Relaxed structures from a DFT study of interstitial H in amorphous In-Ga-Zn oxide (In:Ga:Zn = 2:3:1)

They can include metastable forms and reference structures, such as a clean host or a free molecule. Learned potentials proposed many of the starting structures, and made any amorphous part.

A periodic cell (Ga36HIn24O102Zn12, charge +1), relaxed in r2SCAN:
175
Lattice="12.9819 0 0 0 12.9819 0 0 0 12.9819" pbc="T T T"
O 10.387 10.837 0.029
O 0.33 9.491 0.204
Ga 2.86 3.147 0.551
Ga 8.491 4.899 0.579
O 2.267 11.929 0.619
O 7.013 3.818 0.746
O 3.605 9.004 0.745
O 7.2 11.041 0.762
O 6.589 7.974 1.047
O 1.705 4.578 1.091
Ga 0.317 6.021 1.05
Ga 8.865 10.507 1.117
In 6.818 0.072 1.193
In 1.148 0.619 1.201
O 11.736 7.197 1.204
O 12.934 2.326 1.31
O 10.052 4.223 1.31
Ga 3.178 5.753 1.338
In 11.444 9.232 1.312
O 9.324 8.76 1.417
O 4.202 4.134 1.453
Zn 1.754 9.007 1.52
In 3.967 10.993 1.46
Ga 4.96 8.243 1.819
O 10.364 1.036 1.922
O 2.83 1.774 1.916
O 1.643 7.114 1.87
O 4.95 12.648 2.137
Ga 5.826 3.866 2.171
Ga 7.966 7.824 2.27
Ga 9.902 2.765 2.415
O 8.443 6.027 2.401
O 4.276 6.719 2.494
O 12.55 5.192 2.61
In 10.63 6.135 2.6
Ga 12.842 3.402 2.723
O 9.772 11.094 2.68
Ga 4.213 1.141 2.93
O 5.08 9.73 2.9
O 7.985 0.281 2.992
O 5.739 2.196 3.044
O 12.625 9.877 2.991
O 2.506 10.279 3.059
Ga 9.796 12.836 3.211
O 0.831 12.89 3.195
O 8.35 3.054 3.433
O 6.161 4.968 3.591
Ga 0.948 11.093 3.566
O 11.229 3.043 3.723
Zn 1.553 7.086 3.821
O 10.735 7.921 3.942
O 7.926 8.713 3.879
Ga 7.182 1.551 4.063
O 0.973 2.855 4.081
Ga 7.956 4.801 4.081
Zn 9.419 9.906 4.198
O 2.396 5.427 4.309
Ga 1.529 1.144 4.412
Ga 4.003 9.745 4.402
In 4.408 6.127 4.488
O 3.368 0.969 4.584
O 9.777 5.388 4.564
Ga 12.1 9.014 4.619
O 6.018 0.16 4.841
O 3.279 8.072 4.789
O 10.614 0.058 4.865
Ga 11.064 4.186 5.173
Ga 1.302 4.316 5.208
O 0.455 7.921 5.184
O 6.056 7.221 5.386
O 0.643 10.903 5.39
Zn 9.902 7.152 5.523
O 5.699 10.043 5.548
O 10.926 10.185 5.494
Ga 7.099 8.729 5.558
O 12.611 5 5.717
O 7.841 1.811 5.821
O 8.233 10.758 5.787
Ga 6.675 11.704 5.756
Zn 12.087 12.06 5.794
O 0.838 0.45 5.988
O 7.482 4.632 5.969
O 3.2 10.599 6.011
In 4.693 0.875 6.318
In 9.8 1.332 6.259
O 4.6 5.194 6.385
In 2.073 8.553 6.439
Ga 1.906 11.903 6.529
O 10.401 3.281 6.631
O 2.007 3.448 6.629
Ga 6.306 5.908 6.616
O 8.468 7.942 6.604
Ga 7.133 3.098 6.947
In 9.791 10.859 7.201
O 10.85 7.155 7.261
O 3.035 0.328 7.418
O 5.472 2.446 7.426
O 1.813 6.452 7.374
O 5.835 12.217 7.362
In 12.706 6.357 7.519
In 4.755 10.254 7.559
In 1.356 1.818 7.708
O 9.459 12.911 7.721
O 12.202 1.586 7.829
In 3.159 4.85 7.8
O 11.746 11.526 7.896
O 3.664 8.476 8.029
O 0.688 8.864 8.012
Ga 11.397 3.227 8.226
Ga 9.373 7.722 8.233
O 6.396 9.133 8.275
O 1.497 11.546 8.304
O 6.528 6.169 8.356
O 7.923 3.444 8.58
O 12.426 4.611 8.695
Ga 0.085 10.451 8.707
O 9.494 9.558 8.87
In 11.046 0.329 9.068
H 7.83 2.626 9.147
O 2.979 3.236 9.069
In 2.142 7.607 9.239
Zn 4.818 2.546 9.313
In 5.336 7.602 9.318
O 4.182 11.273 9.272
Ga 2.754 12.692 9.298
Zn 5.805 12.698 9.343
O 10.356 2.401 9.504
Zn 7.544 9.837 9.559
O 1.509 1.131 9.671
O 3.688 6.099 9.661
O 9.023 6.634 9.68
O 0.22 6.843 9.729
In 7.425 5.123 9.92
O 4.299 0.786 10.098
O 7.275 1.372 10.166
O 7.111 11.611 10.341
O 5.702 3.864 10.514
O 12.501 10.289 10.505
Ga 12.813 5.2 10.61
Ga 2.135 2.667 10.686
O 10.035 12.335 10.657
Ga 3.707 10.402 10.853
Ga 8.239 12.98 10.878
O 0.514 3.539 11.029
O 6.129 6.447 11.034
O 2.219 8.888 10.956
O 4.976 9.006 10.956
In 10.179 10.072 10.982
O 2.393 11.791 10.968
Ga 10.116 3.327 11.08
O 10.988 5.011 11.131
Ga 4.417 5.168 11.227
Ga 10.014 6.599 11.286
O 10.942 8.168 11.415
O 8.052 9.302 11.403
O 8.425 3.917 11.491
In 0.073 8.194 11.457
O 3.364 3.692 11.76
In 6.752 2.588 11.887
Zn 6.48 10.489 11.979
Zn 3.656 8.005 12.053
In 0.74 11.282 12.092
In 3.811 0.266 12.168
O 10.876 2.13 12.19
O 0.369 6.239 12.193
Zn 7.205 7.631 12.164
O 4.692 11.296 12.318
O 2.171 1.623 12.396
Zn 12.662 2.703 12.482
O 3.83 6.263 12.64
O 8.732 6.426 12.586
O 8.415 0.45 12.686
In 10.562 0.195 12.911
O 5.569 1.243 12.917
O 12.609 12.812 12.87

A periodic cell (Ga36HIn24O102Zn12, charge +1), relaxed in HSE06:
175
Lattice="12.9819 0 0 0 12.9819 0 0 0 12.9819" pbc="T T T"
O 10.409 10.825 0.021
O 0.288 9.459 0.166
Ga 2.861 3.151 0.57
Ga 8.497 4.964 0.659
O 2.07 11.733 0.747
O 7.042 3.851 0.754
O 3.621 9.02 0.752
O 7.185 11.013 0.757
O 1.736 4.6 1.095
Ga 0.332 6.029 1.059
O 6.594 7.971 1.071
Ga 8.87 10.517 1.083
In 6.825 0.037 1.187
In 1.184 0.589 1.171
O 11.737 7.188 1.226
O 0.023 2.32 1.288
O 10.054 4.24 1.335
Ga 3.204 5.762 1.329
In 11.442 9.212 1.302
O 9.332 8.78 1.424
O 4.222 4.135 1.45
Zn 1.745 9.036 1.478
In 3.915 11.013 1.468
Ga 4.967 8.267 1.839
O 10.369 1.052 1.917
O 2.829 1.773 1.92
O 1.648 7.139 1.86
O 4.922 12.671 2.088
Ga 5.842 3.869 2.17
Ga 7.985 7.841 2.275
Ga 9.902 2.774 2.419
O 8.47 6.049 2.41
O 4.277 6.734 2.502
O 12.562 5.17 2.594
In 10.66 6.125 2.627
Ga 12.857 3.382 2.709
O 9.733 11.118 2.663
Ga 4.217 1.152 2.929
O 5.057 9.758 2.91
O 7.977 0.301 2.97
O 12.6 9.903 2.971
O 5.734 2.209 3.058
O 2.504 10.258 3.101
O 0.843 12.905 3.182
Ga 9.786 12.852 3.19
O 8.353 3.051 3.439
Ga 0.945 11.104 3.535
O 6.179 4.973 3.585
O 11.243 3.045 3.71
Zn 1.589 7.1 3.812
O 7.934 8.713 3.887
O 10.758 7.886 3.953
Ga 7.172 1.544 4.057
O 0.979 2.86 4.083
Ga 7.958 4.783 4.108
Zn 9.389 9.957 4.197
O 2.4 5.432 4.335
Ga 1.534 1.146 4.4
Ga 3.976 9.738 4.407
In 4.411 6.121 4.488
O 3.375 0.977 4.579
O 9.775 5.366 4.582
Ga 12.097 9.021 4.591
O 6.021 0.146 4.845
O 10.603 0.067 4.843
O 3.298 8.058 4.819
O 0.482 7.97 5.148
Ga 11.073 4.166 5.173
Ga 1.299 4.315 5.215
O 6.066 7.189 5.385
O 0.638 10.94 5.364
Zn 9.917 7.146 5.535
O 10.917 10.178 5.478
Ga 7.094 8.698 5.55
O 5.703 10.016 5.564
O 12.605 4.996 5.724
O 7.837 1.813 5.807
O 8.241 10.787 5.781
Ga 6.659 11.676 5.751
Zn 12.073 12.058 5.775
O 0.851 0.468 5.98
O 7.459 4.617 5.98
O 3.188 10.583 6.026
In 9.774 1.31 6.239
In 4.686 0.854 6.308
O 4.577 5.192 6.388
In 2.066 8.53 6.444
Ga 1.893 11.9 6.524
O 10.445 3.222 6.619
Ga 6.282 5.888 6.628
O 8.478 7.957 6.605
O 1.97 3.462 6.663
Ga 7.126 3.078 6.949
In 9.792 10.841 7.19
O 10.861 7.147 7.278
O 5.811 12.189 7.348
O 3.036 0.313 7.406
O 5.473 2.414 7.405
O 1.786 6.456 7.388
In 12.691 6.311 7.554
In 4.735 10.233 7.564
In 1.36 1.795 7.693
O 9.463 12.895 7.691
In 3.137 4.87 7.8
O 12.231 1.552 7.888
O 11.728 11.508 7.886
O 3.658 8.463 8.036
O 0.713 8.882 8.027
Ga 11.413 3.187 8.232
Ga 9.38 7.725 8.233
O 6.37 9.146 8.316
O 1.462 11.583 8.303
O 6.499 6.179 8.358
O 7.894 3.444 8.581
O 12.419 4.582 8.713
Ga 0.076 10.458 8.705
O 9.488 9.559 8.86
In 11.014 0.308 9.054
O 3.015 3.295 9.095
H 7.834 2.635 9.161
In 2.134 7.622 9.244
Zn 4.833 2.572 9.29
In 5.328 7.618 9.341
O 4.14 11.259 9.271
Zn 5.796 12.645 9.307
Ga 2.742 12.683 9.299
O 10.353 2.386 9.497
Zn 7.553 9.849 9.571
O 1.571 1.166 9.657
O 3.68 6.129 9.673
O 9.016 6.633 9.668
O 0.236 6.817 9.739
In 7.409 5.146 9.91
O 4.348 0.787 10.046
O 7.346 1.408 10.222
O 7.09 11.624 10.352
O 5.694 3.888 10.527
O 12.497 10.284 10.497
Ga 12.815 5.179 10.634
O 10.024 12.311 10.631
Ga 2.151 2.683 10.687
Ga 3.67 10.421 10.873
Ga 8.24 12.97 10.905
O 6.134 6.484 11.023
O 2.225 8.889 10.96
O 4.979 9.06 10.987
In 10.184 10.062 10.982
O 2.381 11.819 11.001
Ga 10.092 3.332 11.056
O 0.524 3.519 11.059
O 10.985 5.003 11.116
Ga 4.393 5.171 11.217
Ga 10.006 6.583 11.271
O 8.417 3.953 11.437
In 0.056 8.172 11.447
O 10.937 8.153 11.375
O 8.068 9.321 11.408
O 3.357 3.693 11.777
In 6.785 2.648 11.882
Zn 6.442 10.485 11.977
In 3.94 0.342 12.086
Zn 3.671 8.02 12.063
In 0.707 11.273 12.09
O 10.817 2.142 12.197
O 0.35 6.233 12.201
Zn 7.221 7.641 12.175
O 4.646 11.354 12.34
O 2.266 1.572 12.4
Zn 12.62 2.636 12.463
O 3.843 6.27 12.632
O 8.741 6.431 12.585
O 8.455 0.339 12.72
O 12.616 12.877 12.786
In 10.574 0.196 12.912
O 5.657 1.265 12.904

A periodic cell (Ga36HIn24O102Zn12, charge +1), relaxed in r2SCAN:
175
Lattice="12.9819 0 0 0 12.9819 0 0 0 12.9819" pbc="T T T"
In 10.629 0.161 0.038
O 10.52 10.771 0.035
O 8.549 12.709 0.004
O 0.382 9.477 0.185
Ga 8.606 4.772 0.368
Ga 2.796 3.143 0.597
O 2.224 11.963 0.637
O 3.634 8.99 0.736
O 7.084 3.816 0.834
O 7.022 10.817 0.886
Ga 0.36 6.042 1.049
Ga 8.844 10.601 0.978
In 1.07 0.724 1.12
O 12.842 2.485 1.124
O 11.736 7.166 1.137
O 6.622 7.902 1.081
O 1.769 4.622 1.159
O 4.29 4.103 1.308
O 10.091 4.204 1.31
Ga 3.258 5.75 1.3
In 11.431 9.204 1.26
In 6.776 12.879 1.311
O 9.297 8.825 1.386
Zn 1.766 9.011 1.526
In 3.917 10.998 1.459
Ga 5.004 8.267 1.821
O 1.67 7.136 1.87
O 10.382 1.072 1.98
O 2.769 1.813 1.966
Ga 5.841 3.905 2.218
O 4.88 12.648 2.195
Ga 8.016 7.845 2.301
Ga 9.875 2.785 2.464
O 4.315 6.718 2.46
O 12.571 5.22 2.609
O 8.486 6.072 2.552
In 10.638 6.134 2.588
O 9.71 11.162 2.608
Ga 12.799 3.41 2.663
O 5.065 9.753 2.895
O 12.617 9.899 2.932
O 7.955 0.338 3.044
Ga 4.191 1.179 2.951
O 2.49 10.296 3.047
O 5.708 2.241 3.087
O 0.789 12.941 3.124
Ga 9.758 12.862 3.232
O 8.342 3.095 3.481
Ga 0.922 11.139 3.49
O 6.156 5.005 3.624
O 11.235 3.067 3.729
Zn 1.531 7.057 3.802
O 10.758 7.939 3.897
O 7.932 8.77 3.878
O 0.953 2.867 4.015
Ga 7.167 1.626 4.119
Ga 7.985 4.87 4.102
Zn 9.425 9.954 4.107
O 2.423 5.433 4.301
Ga 1.522 1.163 4.354
Ga 3.994 9.764 4.387
In 4.423 6.171 4.475
O 3.354 0.998 4.602
O 9.846 5.396 4.619
Ga 12.115 9.043 4.565
O 3.295 8.081 4.766
O 10.588 0.077 4.88
O 5.999 0.22 4.864
O 0.462 7.943 5.15
Ga 11.103 4.182 5.205
Ga 1.332 4.293 5.163
O 0.637 10.933 5.322
O 6.08 7.262 5.398
O 10.921 10.21 5.423
Zn 9.944 7.171 5.495
Ga 7.128 8.775 5.549
O 5.693 10.072 5.532
O 12.667 4.979 5.738
O 8.21 10.792 5.744
Ga 6.658 11.742 5.739
Zn 12.091 12.091 5.742
O 0.85 0.462 5.938
O 7.82 1.848 5.895
O 7.506 4.638 5.973
O 3.184 10.595 5.992
In 4.709 0.968 6.344
In 9.777 1.343 6.293
O 4.599 5.203 6.35
In 2.083 8.542 6.404
Ga 1.908 11.922 6.473
O 2.069 3.408 6.572
Ga 6.312 5.894 6.577
O 8.54 8.026 6.583
O 10.447 3.266 6.657
Ga 7.253 3.148 7.118
In 9.789 10.868 7.123
O 10.908 7.169 7.255
O 5.806 12.235 7.349
O 3.045 0.356 7.416
O 1.846 6.447 7.358
O 5.511 2.503 7.509
In 12.74 6.313 7.528
In 4.761 10.245 7.515
In 1.357 1.815 7.672
In 3.17 4.83 7.75
O 9.465 12.872 7.704
O 12.247 1.56 7.819
O 11.769 11.487 7.843
O 3.724 8.461 8.006
O 0.742 8.862 7.999
Ga 9.481 7.846 8.178
Ga 11.422 3.186 8.267
O 6.511 6.197 8.309
O 6.459 9.245 8.296
O 1.497 11.567 8.25
O 8.051 3.525 8.687
O 12.424 4.594 8.716
Ga 0.116 10.446 8.672
O 9.542 9.626 8.851
In 11.084 0.228 9.027
O 2.889 3.316 9.137
In 2.189 7.613 9.203
O 4.136 11.24 9.242
Zn 4.704 2.564 9.31
In 5.436 7.676 9.316
Zn 5.705 12.554 9.303
Ga 2.731 12.678 9.271
O 10.411 2.219 9.441
O 1.51 1.115 9.648
Zn 7.609 9.93 9.597
O 3.756 6.144 9.665
O 0.285 6.823 9.721
O 9.116 6.845 9.747
In 7.309 5.025 9.844
O 4.372 0.785 10.094
H 8.221 7.136 10.121
O 7.046 11.692 10.378
O 12.57 10.296 10.475
O 5.557 3.935 10.614
Ga 12.827 5.189 10.624
O 10.069 12.26 10.647
Ga 1.929 2.607 10.745
O 7.816 1.521 10.821
Ga 9.322 2.658 10.8
O 6.733 6.819 10.808
Ga 3.678 10.389 10.846
O 2.298 8.883 10.931
O 2.385 11.8 10.946
O 5.032 9.057 10.972
In 10.313 10.091 10.972
O 0.345 3.474 11.11
Ga 8.303 12.782 11.134
Ga 4.093 5.071 11.168
O 11.1 5.016 11.304
O 11.048 8.19 11.434
O 8.179 9.468 11.442
O 8.334 4.054 11.529
Ga 10.219 6.57 11.483
In 0.172 8.179 11.459
O 3.129 3.68 11.774
Zn 6.41 10.428 12.023
In 6.542 2.728 12.066
Zn 3.739 8.011 12.05
In 0.759 11.279 12.111
In 3.815 0.246 12.163
O 10.399 2.062 12.188
O 0.548 6.249 12.193
Zn 7.456 7.77 12.311
O 4.638 11.292 12.317
O 2.212 1.565 12.414
Zn 11.967 3.106 12.447
O 3.952 6.249 12.583
O 8.896 6.472 12.734
O 12.622 12.83 12.818
O 5.623 1.129 12.951

A periodic cell (Ga36HIn24O102Zn12, charge +1), relaxed in HSE06:
175
Lattice="12.9819 0 0 0 12.9819 0 0 0 12.9819" pbc="T T T"
In 10.645 0.148 0.05
O 10.527 10.731 0.019
O 8.588 12.65 0.022
O 0.316 9.423 0.141
Ga 8.646 4.778 0.343
Ga 2.837 3.142 0.707
O 3.653 8.99 0.696
O 7.088 3.877 0.81
O 6.99 10.821 0.829
O 1.996 11.715 0.774
Ga 8.825 10.618 0.925
In 1.09 0.647 1.078
O 1.786 4.63 1.137
Ga 0.367 6.057 1.06
O 6.627 7.876 1.137
O 12.912 2.443 1.155
O 11.749 7.181 1.198
O 10.086 4.207 1.332
Ga 3.282 5.768 1.258
In 11.403 9.192 1.255
In 6.764 12.862 1.291
O 9.241 8.824 1.355
Zn 1.76 9.025 1.446
In 3.854 11.012 1.442
O 4.271 4.13 1.464
Ga 4.999 8.296 1.819
O 1.685 7.148 1.853
O 10.367 1.075 1.97
O 2.764 1.768 1.972
O 4.848 12.667 2.124
Ga 5.884 3.932 2.229
Ga 8.013 7.847 2.363
Ga 9.896 2.792 2.478
O 4.305 6.745 2.457
O 12.581 5.197 2.59
O 8.528 6.097 2.611
In 10.661 6.123 2.61
O 9.656 11.163 2.581
Ga 12.849 3.4 2.674
Ga 4.215 1.183 2.947
O 5.029 9.79 2.874
O 12.56 9.934 2.913
O 7.93 0.348 3.003
O 5.718 2.254 3.08
O 2.477 10.253 3.075
O 0.794 12.943 3.101
Ga 9.725 12.86 3.198
Ga 0.915 11.134 3.433
O 8.357 3.101 3.485
O 6.192 5.023 3.638
O 11.275 3.052 3.719
Zn 1.607 7.064 3.788
O 10.744 7.934 3.909
O 7.92 8.79 3.908
Ga 7.164 1.625 4.094
O 0.997 2.885 4.052
Ga 8.015 4.878 4.125
Zn 9.425 9.952 4.086
Ga 1.538 1.156 4.304
O 2.452 5.435 4.379
Ga 3.967 9.756 4.376
In 4.462 6.172 4.471
Ga 12.113 9.042 4.535
O 3.366 1.013 4.584
O 9.887 5.363 4.65
O 3.317 8.065 4.781
O 10.526 0.075 4.854
O 6.007 0.203 4.852
O 0.491 7.982 5.091
Ga 11.135 4.135 5.213
Ga 1.373 4.284 5.231
O 0.601 10.969 5.276
O 6.088 7.287 5.427
O 10.9 10.199 5.411
Zn 9.97 7.154 5.524
O 5.655 10.068 5.53
Ga 7.145 8.794 5.591
Ga 6.63 11.711 5.724
Zn 12.01 12.035 5.687
O 12.686 4.935 5.773
O 8.162 10.725 5.788
O 0.838 0.478 5.886
O 7.791 1.873 5.863
O 7.506 4.688 5.992
O 3.137 10.585 5.989
In 4.699 0.943 6.318
In 9.704 1.302 6.287
O 4.621 5.244 6.374
In 2.068 8.524 6.389
Ga 1.859 11.907 6.444
O 10.514 3.161 6.643
Ga 6.328 5.95 6.623
O 8.546 7.981 6.622
O 2.057 3.439 6.72
Ga 7.195 3.168 7.068
In 9.762 10.768 7.135
O 10.958 7.18 7.256
O 5.786 12.229 7.324
O 3.034 0.314 7.357
O 5.461 2.508 7.437
O 1.816 6.469 7.375
In 4.713 10.273 7.499
In 1.3 1.73 7.575
In 12.724 6.232 7.574
O 9.415 12.801 7.653
In 3.192 4.92 7.765
O 11.704 11.444 7.832
O 12.26 1.48 7.936
O 3.684 8.506 7.982
O 0.772 8.92 8.002
Ga 9.485 7.724 8.229
O 1.396 11.678 8.24
Ga 11.421 3.116 8.293
O 6.407 9.293 8.319
O 6.459 6.238 8.373
O 7.963 3.492 8.643
O 12.422 4.523 8.746
Ga 0.085 10.468 8.668
O 9.516 9.549 8.858
In 10.986 0.17 9.004
In 2.151 7.685 9.203
O 4.092 11.274 9.24
Ga 2.72 12.688 9.238
Zn 4.83 2.654 9.289
In 5.365 7.749 9.303
Zn 5.721 12.544 9.264
O 10.331 2.173 9.405
O 1.758 1.31 9.549
O 3.165 3.758 9.466
Zn 7.622 9.935 9.595
O 3.767 6.339 9.717
O 9.133 6.622 9.662
O 0.296 6.79 9.719
In 7.471 5.088 9.783
O 4.49 0.861 10.042
H 7.625 7.276 10.377
O 7.023 11.694 10.393
O 12.538 10.289 10.459
O 5.676 4.048 10.598
O 10.03 12.21 10.623
Ga 12.848 5.167 10.65
Ga 2.051 2.622 10.832
O 6.813 6.997 10.846
O 7.87 1.517 10.905
Ga 9.381 2.632 10.856
O 2.262 8.92 10.944
Ga 3.607 10.428 10.86
O 2.335 11.853 10.933
Ga 4.006 4.958 11.019
O 4.987 9.117 10.98
In 10.317 10.049 10.961
O 0.485 3.503 11.172
Ga 8.295 12.757 11.159
O 11.131 4.953 11.297
Ga 10.163 6.484 11.279
O 11.008 8.119 11.328
In 0.11 8.139 11.449
O 8.391 4.059 11.506
O 8.199 9.514 11.457
O 3.377 3.472 11.922
In 6.567 2.804 12.036
Zn 3.717 7.96 12.014
Zn 6.327 10.433 11.99
In 3.965 0.366 12.053
In 0.721 11.237 12.092
O 10.501 2.035 12.18
O 0.522 6.246 12.204
O 4.558 11.371 12.32
O 2.234 1.428 12.406
Zn 12.079 3.057 12.462
O 3.872 6.165 12.488
Zn 7.667 7.891 12.481
O 8.956 6.448 12.677
O 12.611 12.829 12.756
O 5.714 1.174 12.934

A periodic cell (Ga36HIn24O102Zn12, charge -1), relaxed in r2SCAN:
175
Lattice="12.9819 0 0 0 12.9819 0 0 0 12.9819" pbc="T T T"
O 10.422 10.757 0.039
O 8.477 12.84 0
O 12.554 12.726 0.083
O 0.361 9.559 0.159
Ga 8.625 4.708 0.284
Ga 2.861 3.218 0.526
O 2.265 12.079 0.562
O 3.606 9.038 0.728
O 7.082 3.793 0.787
O 7.024 10.85 0.889
Ga 0.358 6.087 1.033
In 1.079 0.803 1.089
O 12.797 2.524 1.068
O 1.765 4.641 1.142
O 6.59 7.921 1.056
Ga 8.815 10.569 1.055
O 11.754 7.227 1.168
In 11.426 9.255 1.244
O 10.079 4.211 1.297
Ga 3.241 5.788 1.336
In 6.773 12.922 1.321
O 4.297 4.16 1.378
O 9.295 8.81 1.443
In 3.888 11.048 1.442
Zn 1.731 9.053 1.485
Ga 4.975 8.3 1.8
O 2.807 1.867 1.908
O 1.669 7.176 1.868
O 10.357 1.085 1.958
Ga 5.884 3.91 2.208
O 4.888 12.665 2.219
Ga 7.969 7.846 2.294
Ga 9.882 2.797 2.462
O 4.301 6.769 2.493
Ga 12.818 3.445 2.611
O 12.56 5.249 2.576
O 8.48 6.098 2.577
In 10.624 6.173 2.574
O 9.7 11.168 2.645
Ga 4.209 1.234 2.916
O 5.044 9.79 2.875
O 12.596 9.937 2.927
O 2.464 10.332 3.012
O 0.844 0.004 3.096
O 7.968 0.34 3.067
O 5.761 2.243 3.082
Ga 9.776 12.882 3.243
O 8.353 3.117 3.484
Ga 0.903 11.185 3.47
O 6.172 5.014 3.624
O 11.262 3.086 3.697
Zn 1.571 7.109 3.795
O 10.751 7.943 3.913
O 7.889 8.788 3.878
O 0.977 2.904 3.97
Ga 7.999 4.891 4.115
Zn 9.418 9.923 4.12
Ga 7.22 1.633 4.157
Ga 1.555 1.201 4.337
O 2.439 5.466 4.293
Ga 3.994 9.793 4.377
In 4.45 6.184 4.487
O 3.394 1.075 4.578
O 9.859 5.408 4.611
Ga 12.11 9.058 4.553
O 3.299 8.11 4.763
O 10.608 0.091 4.889
O 6.048 0.233 4.898
Ga 1.339 4.322 5.143
O 0.468 7.968 5.127
Ga 11.11 4.181 5.183
O 0.632 10.953 5.296
O 6.086 7.269 5.412
O 10.895 10.191 5.418
Zn 9.956 7.178 5.521
O 5.685 10.085 5.526
Ga 7.136 8.784 5.583
O 12.669 4.99 5.72
O 8.2 10.743 5.825
Ga 6.674 11.738 5.771
Zn 12.048 12.024 5.767
O 0.897 0.485 5.905
O 7.93 1.838 5.922
O 7.516 4.646 5.99
O 3.177 10.623 5.971
In 4.728 0.987 6.341
In 9.895 1.314 6.419
O 4.621 5.24 6.377
In 2.078 8.549 6.401
O 2.088 3.446 6.547
Ga 1.9 11.943 6.46
O 10.425 3.313 6.639
Ga 6.342 5.916 6.608
O 8.517 7.964 6.607
Ga 7.338 3.138 7.14
In 9.805 10.809 7.199
O 1.817 6.458 7.346
O 10.898 7.188 7.267
O 3.066 0.365 7.392
O 5.808 12.229 7.365
O 5.585 2.494 7.489
In 12.714 6.311 7.535
In 4.732 10.255 7.508
In 1.362 1.845 7.636
O 12.251 1.603 7.685
In 3.172 4.878 7.761
O 11.797 11.387 7.754
O 9.595 12.825 7.801
O 3.687 8.471 7.984
O 0.76 8.873 7.993
Ga 11.439 3.192 8.229
O 1.487 11.604 8.239
O 6.563 6.276 8.332
Ga 9.403 7.699 8.251
O 6.397 9.21 8.274
O 8.107 3.559 8.715
O 12.412 4.605 8.731
Ga 0.124 10.449 8.672
O 9.475 9.527 8.877
O 2.952 3.334 9.084
In 11.274 0.176 9.155
In 2.158 7.622 9.21
O 4.104 11.247 9.231
O 10.4 2.171 9.319
Zn 4.761 2.583 9.289
In 5.359 7.654 9.317
Zn 5.689 12.543 9.319
Ga 2.728 12.727 9.256
O 1.592 1.22 9.615
O 3.715 6.158 9.648
Zn 7.549 9.861 9.588
O 9.1 6.633 9.72
O 0.245 6.852 9.711
In 7.448 5.154 9.855
O 4.382 0.794 10.087
H 12.535 12.864 10.324
O 6.977 11.615 10.397
O 5.66 3.878 10.511
O 12.563 10.199 10.46
Ga 9.258 2.597 10.627
O 7.754 1.462 10.708
Ga 2.038 2.739 10.708
Ga 12.838 5.242 10.65
O 9.913 12.127 10.674
Ga 3.649 10.407 10.838
O 2.273 8.923 10.913
O 2.357 11.834 10.92
O 6.16 6.459 11.014
O 4.992 9.046 10.957
In 10.167 10.023 10.989
O 0.43 3.557 11.123
Ga 8.225 12.736 11.13
Ga 4.41 5.222 11.201
Ga 10.102 6.541 11.336
O 11.141 5.039 11.391
In 0.097 8.236 11.436
O 10.964 8.163 11.445
O 8.021 9.302 11.425
O 8.364 3.987 11.488
O 3.317 3.783 11.74
O 10.399 2.043 12.042
In 6.543 2.693 11.995
Zn 3.656 8.033 12.047
Zn 6.379 10.373 12.045
In 0.667 11.373 12.015
In 3.779 0.266 12.155
O 0.567 6.34 12.192
Zn 7.263 7.581 12.192
O 4.624 11.296 12.302
O 2.225 1.676 12.368
Zn 11.917 3.168 12.365
O 3.893 6.308 12.644
O 8.799 6.421 12.648
In 10.574 0.184 12.96
O 5.59 1.149 12.953
